Relaxed surfaces of Hf3S4 (Cmmm)

Miller indices refer to the conventional cell with roughly a = 7.3 Å, b = 10.1 Å, c = 3.6 Å. A slab's termination, or an adsorbate's site, needn't be the most stable one. Unless it was free, the lattice is the bulk crystal's, which may come from another functional.

A (010) slab (9 Hf and 12 S atoms), relaxed in r2SCAN with the first 7 atoms held:
21
Lattice="3.6133 0 0 0 7.2829 0 0 0 27.6805" pbc="T T F"
S 1.807 1.799 12.53
Hf 0 3.641 12.53
S 1.807 5.484 12.53
S 0 0 14.94
Hf 1.807 1.821 15.045
Hf 1.807 5.462 15.045
S 0 3.641 15.15
S 1.807 1.745 7.375
S 1.807 5.538 7.375
Hf 0 0 7.768
Hf 1.807 1.683 9.887
S 0 3.641 9.929
Hf 1.807 5.599 9.887
S 0 0 10.283
S 1.807 1.849 17.544
S 1.807 5.434 17.544
Hf 0 0 17.818
Hf 1.807 1.702 19.909
Hf 1.807 5.581 19.909
S 0 3.641 20.441
S 0 0 20.517
